Relaxed point defects in Nb2O5 (C2/m)

Each is one defect in a periodic cell, named by the atoms that it adds and removes. Nearby atoms may have rearranged, and its site needn't be the most stable one. Unless it was free, the lattice is the bulk crystal's, which may come from another functional.

Zr in place of one Nb atom (Nb47O120Zr, charge +3, atomic moments summing to 1.7 μB), loosely relaxed in r2SCAN:
168
Lattice="0 11.3991 0 -14.3761 5.6996 0.0047 4.2024 5.6996 14.4938" pbc="T T T"
O -3.103 1.893 0.727
O -1.059 3.765 0.846
O -1.048 7.607 0.84
O -3.101 9.488 0.76
O -1.032 11.392 0.781
O -7.145 5.705 0.892
O -3.065 5.67 0.938
O -7.143 9.518 0.857
O -7.144 13.299 0.862
O -11.397 5.691 1.063
O -11.406 9.488 1.051
O -9.067 11.403 1.114
O -11.399 13.293 1.052
O -9.044 7.605 1.162
O -9.038 15.203 1.228
O -5.009 3.785 1.303
O -13.116 7.589 1.306
O -5.019 7.606 1.341
O -13.124 11.387 1.291
O -5.035 11.402 1.328
Nb -3.154 11.388 1.294
O -13.116 15.192 1.281
Nb -6.944 3.776 1.442
Nb -10.824 7.591 1.432
Nb -6.953 7.629 1.439
Nb -10.848 11.39 1.425
Nb -7.017 11.408 1.409
Nb -10.828 15.192 1.444
Nb -3.106 3.74 1.483
Nb -3.102 7.594 1.466
Nb -13.653 9.485 1.474
Nb -13.642 13.296 1.463
Nb -13.65 17.089 1.465
O -2.697 11.457 3.05
O -2.883 3.449 3.239
O -10.944 7.591 3.245
O -7.178 7.593 3.214
O -2.82 7.779 3.21
O -10.964 11.38 3.236
O -7.221 11.37 3.179
O -7.067 15.148 3.231
O 0.544 3.796 3.261
O 0.608 7.589 3.254
O 0.57 11.369 3.251
O -10.999 15.176 3.253
O -3.107 5.687 4.82
O -5.1 11.528 4.859
O -5.042 7.642 4.965
Zr -3.13 11.362 5.033
O -6.956 5.601 5.14
O -4.942 14.771 5.111
O 1.147 5.632 5.179
O -7.117 9.445 5.183
O -11.452 9.459 5.171
O 1.122 9.473 5.195
O -7.345 13.238 5.157
O -11.409 13.27 5.176
O 1.253 13.276 5.15
O -11.424 17.069 5.165
O -9.022 7.5 5.341
Nb -6.946 7.48 5.312
Nb -10.835 7.56 5.309
Nb -10.854 11.349 5.308
Nb -6.921 11.308 5.284
Nb -6.868 15.032 5.322
Nb -10.814 15.168 5.309
O -9.023 15.253 5.346
O -1.224 3.463 5.396
Nb 0.638 3.721 5.367
Nb -3.144 3.99 5.385
O -1.151 7.441 5.417
Nb 0.656 7.543 5.354
Nb -3.211 7.648 5.415
O -9.069 11.27 5.355
Nb 0.678 11.378 5.366
O -1.118 11.671 5.413
O -2.951 9.496 5.453
O -3.286 12.928 6.58
O 0.871 3.779 7.241
O -6.82 7.527 7.245
O -11.159 11.383 7.224
O -6.75 11.401 7.23
O -3.38 11.75 7.197
O -11.137 15.196 7.222
O -11.12 18.989 7.219
O -3.35 7.341 7.265
O 0.936 7.585 7.254
O 0.928 11.39 7.263
O -6.816 15.133 7.254
O -3.256 15.624 7.26
O -3.16 9.677 8.846
O -9.018 11.458 9.009
O -9.028 15.268 9.035
O -9.025 19.006 9.049
Nb -6.993 7.551 9.125
Nb 0.67 7.636 9.137
O -1.153 7.706 9.15
Nb -6.988 11.347 9.09
Nb -10.844 11.425 9.083
O -1.157 11.445 9.125
Nb -7.016 15.133 9.131
Nb -10.857 15.224 9.09
Nb -10.849 19.018 9.097
Nb -3.214 7.818 9.159
Nb 0.667 11.429 9.156
O -3.11 13.405 9.226
Nb 0.676 15.232 9.17
O -1.14 15.267 9.173
Nb -3.197 15.425 9.203
O 1.227 5.715 9.301
O -11.386 9.512 9.285
O 1.234 9.52 9.322
O -11.383 13.317 9.294
O 1.228 13.315 9.306
O -11.4 17.115 9.302
O -7.089 9.497 9.411
O -5.092 7.705 9.533
Nb -3.192 11.567 9.499
O -7.056 13.288 9.473
O -5.088 15.263 9.512
O -7.002 17.086 9.466
O -5.086 11.453 9.564
O -3.089 17.247 9.583
O 0.806 7.581 11.205
O -2.996 7.968 11.245
O -10.76 11.382 11.201
O 0.733 11.409 11.244
O -10.76 15.21 11.215
O 0.8 15.183 11.224
O -10.773 18.984 11.217
O -7.36 11.374 11.311
O -2.979 15.138 11.276
O -7.389 15.191 11.316
O -7.384 19.003 11.312
O -2.888 11.375 11.372
Nb 3.48 5.687 12.99
Nb 0.66 7.606 13.01
Nb 3.468 9.489 13
Nb 3.471 13.289 13.005
Nb 0.658 15.166 13.035
Nb -7.053 18.993 13.049
Nb -3.201 19.058 13.017
Nb -7.079 11.387 13.05
Nb 0.661 11.385 13.056
Nb -7.064 15.19 13.054
O -5.143 15.186 13.147
Nb -3.213 15.224 13.055
O -5.13 19 13.127
O 2.942 7.584 13.153
O -5.119 11.397 13.161
Nb -3.226 11.42 13.222
O 2.941 11.39 13.205
O 2.941 15.191 13.168
O -1.122 7.602 13.276
O -1.117 15.186 13.311
O 1.235 9.494 13.417
O -1.103 11.389 13.39
O 1.23 13.277 13.447
O 1.204 17.087 13.431
O -3.029 17.13 13.508
O -9.117 11.388 13.63
O -3.016 13.308 13.639
O -9.13 18.996 13.65
O -3.024 9.51 13.676
O -7.07 13.283 13.682
O -9.137 15.18 13.658
O -7.083 17.093 13.676
O -7.053 20.895 13.692

Zr in place of one Nb atom (Nb47O120Zr, atomic moments summing to 0.8 μB), loosely relaxed in r2SCAN:
168
Lattice="0 11.3991 0 -14.3761 5.6996 0.0047 4.2024 5.6996 14.4938" pbc="T T T"
O -3.087 1.903 0.802
O -1.042 3.799 0.826
O -3.079 5.703 0.792
O -1.042 7.606 0.827
O -3.088 9.503 0.802
O -1.031 11.402 0.819
O -7.153 5.702 0.904
O -7.153 9.503 0.902
O -7.153 13.301 0.902
O -11.403 5.701 1.066
O -9.06 7.605 1.142
O -11.409 9.499 1.063
O -9.076 11.404 1.118
O -11.409 13.301 1.063
O -9.06 15.201 1.142
O -13.121 7.602 1.309
O -13.128 11.401 1.31
O -13.121 15.2 1.31
Nb -6.967 3.803 1.433
O -5.026 3.808 1.353
Nb -3.114 3.807 1.437
Nb -10.832 7.601 1.434
Nb -6.967 7.601 1.433
O -5.026 7.599 1.352
Nb -3.114 7.599 1.438
Nb -10.842 11.4 1.431
O -5.036 11.403 1.442
Nb -3.122 11.403 1.429
Nb -10.833 15.2 1.434
Nb -13.651 9.5 1.483
Nb -6.987 11.401 1.455
Nb -13.651 13.303 1.483
Nb -13.646 17.101 1.486
O -2.666 11.402 3.133
O -2.773 3.834 3.166
O -10.933 7.602 3.244
O -7.204 7.593 3.206
O -2.775 7.571 3.167
O -10.945 11.397 3.243
O -7.327 11.4 3.205
O -10.934 15.195 3.244
O -7.205 15.207 3.206
O 0.559 3.799 3.266
O 0.558 7.604 3.266
O 0.597 11.402 3.271
O -5.142 11.405 4.771
O -5.093 7.28 4.943
O -5.094 15.521 4.941
O -3.32 9.436 4.987
O -3.322 13.37 4.986
O -2.799 5.702 5.099
O -11.45 9.52 5.133
O -6.925 9.493 5.116
O -11.45 13.279 5.133
O -6.932 13.304 5.117
O -7.467 5.698 5.164
O 1.112 5.701 5.19
O 1.252 9.509 5.155
O 1.254 13.291 5.156
O -11.286 17.1 5.174
Nb -6.924 7.533 5.318
Nb -10.817 7.636 5.322
Nb -10.902 11.4 5.331
Nb -7.056 11.393 5.348
Zr -3.083 11.408 5.309
Nb -10.818 15.165 5.322
Nb -6.921 15.251 5.318
Nb 0.644 3.774 5.393
Nb -3.216 7.58 5.373
Nb 0.644 7.627 5.393
O -9.03 7.827 5.373
O -9.075 11.398 5.378
Nb 0.756 11.401 5.406
O -9.031 14.978 5.375
Nb -3.215 15.232 5.373
O -1.151 3.606 5.486
O -1.152 7.796 5.489
O -1.051 11.408 5.523
O -6.772 7.558 7.242
O -11.174 11.399 7.216
O -6.795 11.397 7.24
O -11.142 15.18 7.215
O -6.769 15.234 7.241
O -11.139 19.021 7.215
O 0.98 3.791 7.261
O -3.404 7.598 7.261
O 0.982 7.613 7.261
O -3.432 11.403 7.29
O 1.058 11.401 7.274
O -3.406 15.21 7.261
O -9.042 11.4 9
O -9.034 15.207 9.01
O -9.035 18.995 9.012
Nb -6.959 7.585 9.138
O -1.107 7.606 9.12
Nb -10.831 11.401 9.109
Nb -3.214 11.409 9.129
O -1.097 11.4 9.082
Nb -10.832 15.2 9.096
Nb -6.958 15.194 9.137
O -1.107 15.197 9.12
Nb -10.833 19.002 9.096
Nb -3.224 7.613 9.19
Nb 0.686 7.602 9.167
Nb -6.939 11.39 9.156
Nb 0.694 11.401 9.172
Nb -3.224 15.205 9.19
Nb 0.685 15.201 9.168
O 1.234 5.702 9.329
O -11.362 9.503 9.318
O 1.247 9.502 9.341
O -11.361 13.299 9.317
O 1.247 13.301 9.34
O -11.352 17.101 9.32
O -2.96 17.103 9.341
O -7.168 9.494 9.38
O -2.964 9.498 9.366
O -7.169 13.301 9.379
O -2.962 13.309 9.363
O -7.165 17.097 9.43
O -5.095 7.601 9.582
O -5.098 11.402 9.585
O -5.095 15.201 9.583
O 0.78 7.596 11.249
O -10.75 11.4 11.227
O 0.774 11.404 11.248
O -10.744 15.194 11.224
O 0.78 15.21 11.25
O -10.745 19.007 11.225
O -2.961 7.583 11.309
O -7.389 11.4 11.311
O -2.944 11.402 11.311
O -7.386 15.181 11.316
O -2.96 15.219 11.309
O -7.387 19.017 11.317
Nb 3.484 5.701 13.016
Nb 3.479 9.499 13.008
Nb 3.479 13.302 13.009
Nb 0.667 7.602 13.059
Nb -7.047 11.4 13.052
O -5.146 11.399 13.142
Nb -3.191 11.402 13.068
Nb 0.667 11.401 13.06
Nb -7.055 15.197 13.055
Nb -3.198 15.205 13.082
Nb 0.666 15.201 13.06
Nb -7.055 19.002 13.056
Nb -3.198 18.998 13.082
O 2.954 7.599 13.187
O 2.958 11.401 13.182
O -5.145 15.203 13.152
O 2.953 15.202 13.187
O -5.146 18.995 13.153
O -1.105 7.598 13.361
O 1.24 9.501 13.422
O -1.102 11.4 13.366
O 1.24 13.302 13.422
O -1.105 15.203 13.361
O 1.233 17.101 13.44
O -3.013 9.498 13.614
O -3.012 13.305 13.615
O -3.009 17.101 13.629
O -9.122 11.4 13.658
O -7.086 13.297 13.69
O -9.127 15.196 13.661
O -7.098 17.099 13.682
O -9.128 19.003 13.662
O -7.086 20.901 13.69

Zr in place of one Nb atom (Nb47O120Zr, charge +2, atomic moments summing to 0.8 μB), loosely relaxed in r2SCAN:
168
Lattice="0 11.3991 0 -14.3761 5.6996 0.0047 4.2024 5.6996 14.4938" pbc="T T T"
O -3.098 1.893 0.731
O -1.054 3.766 0.842
O -1.045 7.608 0.838
O -3.097 9.491 0.765
O -1.03 11.394 0.782
O -7.142 5.701 0.896
O -3.059 5.67 0.935
O -7.14 9.513 0.866
O -7.141 13.296 0.87
O -11.395 5.694 1.062
O -11.403 9.491 1.051
O -9.065 11.403 1.113
O -11.398 13.295 1.054
O -9.042 7.602 1.154
O -9.037 15.201 1.218
O -5.005 3.785 1.315
O -13.111 7.591 1.305
O -5.016 7.604 1.35
O -13.12 11.39 1.29
O -5.032 11.402 1.338
Nb -3.151 11.39 1.299
O -13.114 15.194 1.283
Nb -6.946 3.777 1.447
Nb -10.822 7.594 1.434
Nb -6.955 7.623 1.445
Nb -10.846 11.392 1.429
Nb -7.017 11.404 1.419
Nb -10.827 15.195 1.446
Nb -3.104 3.742 1.479
Nb -3.101 7.596 1.466
Nb -13.649 9.487 1.471
Nb -13.64 13.298 1.467
Nb -13.649 17.091 1.468
O -2.694 11.464 3.053
O -2.865 3.453 3.232
O -10.934 7.593 3.243
O -7.187 7.596 3.214
O -2.807 7.775 3.205
O -10.956 11.383 3.235
O -7.227 11.372 3.184
O 0.559 11.373 3.249
O -7.083 15.153 3.229
O 0.544 3.798 3.254
O 0.596 7.59 3.252
O -10.993 15.181 3.251
O -3.126 5.695 4.817
O -5.1 11.512 4.847
O -5.046 7.676 4.94
Zr -3.13 11.357 5.038
O -6.939 5.615 5.128
O 1.253 13.283 5.137
O -4.944 14.775 5.075
O 1.144 5.638 5.167
O -11.445 9.465 5.16
O -7.134 9.456 5.179
O 1.103 9.48 5.186
O -7.33 13.248 5.155
O -11.414 13.279 5.163
O -11.432 17.073 5.154
Nb -6.949 7.499 5.331
Nb -10.839 7.564 5.319
Nb -6.921 11.322 5.307
Nb -10.858 11.36 5.319
Nb -6.869 15.052 5.338
Nb -10.818 15.176 5.32
O -1.223 3.478 5.39
Nb 0.638 3.73 5.369
Nb -3.151 3.991 5.376
O -1.158 7.429 5.427
O -9.023 7.495 5.351
Nb -3.224 7.647 5.418
Nb 0.648 7.55 5.363
O -2.918 9.494 5.434
O -9.07 11.294 5.372
Nb 0.672 11.389 5.376
O -1.125 11.707 5.412
O -9.023 15.262 5.355
O -3.336 12.902 6.601
O 0.877 3.778 7.233
O -6.789 7.541 7.243
O 0.942 7.586 7.247
O -11.188 11.386 7.215
O -6.716 11.408 7.234
O -3.412 11.711 7.2
O -11.159 15.196 7.212
O -6.784 15.151 7.248
O -3.273 15.579 7.243
O -11.141 18.989 7.21
O -3.391 7.352 7.255
O 0.926 11.393 7.257
O -3.113 9.648 8.866
O -9.036 11.442 8.982
O -9.038 15.239 9.007
O -9.042 19.025 9.026
Nb -6.978 7.554 9.139
Nb 0.664 7.632 9.137
O -1.141 7.722 9.145
Nb -10.845 11.423 9.08
Nb -6.977 11.359 9.106
O -1.139 11.423 9.142
Nb -6.975 15.148 9.145
Nb -10.843 15.22 9.087
Nb -10.846 19.018 9.097
Nb -3.239 7.787 9.172
Nb 0.669 11.418 9.163
O -3.035 13.372 9.216
O -1.127 15.239 9.174
Nb 0.672 15.221 9.167
Nb -3.219 15.403 9.202
O 1.214 5.713 9.306
O -11.39 9.512 9.287
O 1.235 9.516 9.328
O -11.381 13.314 9.298
O 1.226 13.309 9.313
O -11.39 17.113 9.301
O -7.163 9.509 9.382
O -7.154 13.299 9.439
O -7.134 17.101 9.423
Nb -3.209 11.551 9.485
O -5.086 15.251 9.515
O -2.995 17.218 9.509
O -5.096 7.693 9.554
O -5.093 11.451 9.593
O 0.804 7.586 11.212
O -10.755 11.382 11.203
O -10.754 15.212 11.217
O 0.804 15.183 11.231
O -10.77 18.986 11.22
O -2.992 7.906 11.255
O -7.359 11.384 11.315
O 0.744 11.408 11.255
O -2.986 15.138 11.28
O -7.372 15.206 11.316
O -7.376 19.014 11.314
O -2.885 11.365 11.374
Nb 3.484 5.688 12.989
Nb 0.664 7.606 13.013
Nb 3.472 9.49 12.999
Nb 3.474 13.29 13.006
Nb 0.662 15.167 13.037
Nb -3.197 19.043 13.031
Nb -7.072 11.393 13.053
Nb 0.666 11.386 13.063
Nb -7.058 15.196 13.056
Nb -3.205 15.214 13.059
Nb -7.05 18.998 13.052
O -5.129 19 13.137
O 2.946 7.585 13.155
O -5.117 11.397 13.164
Nb -3.217 11.412 13.21
O 2.946 11.391 13.208
O -5.14 15.187 13.16
O 2.944 15.192 13.172
O -1.117 7.602 13.29
O -1.114 15.186 13.317
O 1.238 9.494 13.423
O -1.099 11.388 13.398
O 1.208 17.088 13.433
O 1.234 13.279 13.451
O -3.023 17.122 13.52
O -9.114 11.39 13.63
O -3.01 13.304 13.636
O -9.126 18.998 13.649
O -3.019 9.505 13.671
O -7.069 13.287 13.68
O -9.132 15.182 13.655
O -7.081 17.097 13.677
O -7.054 20.898 13.692
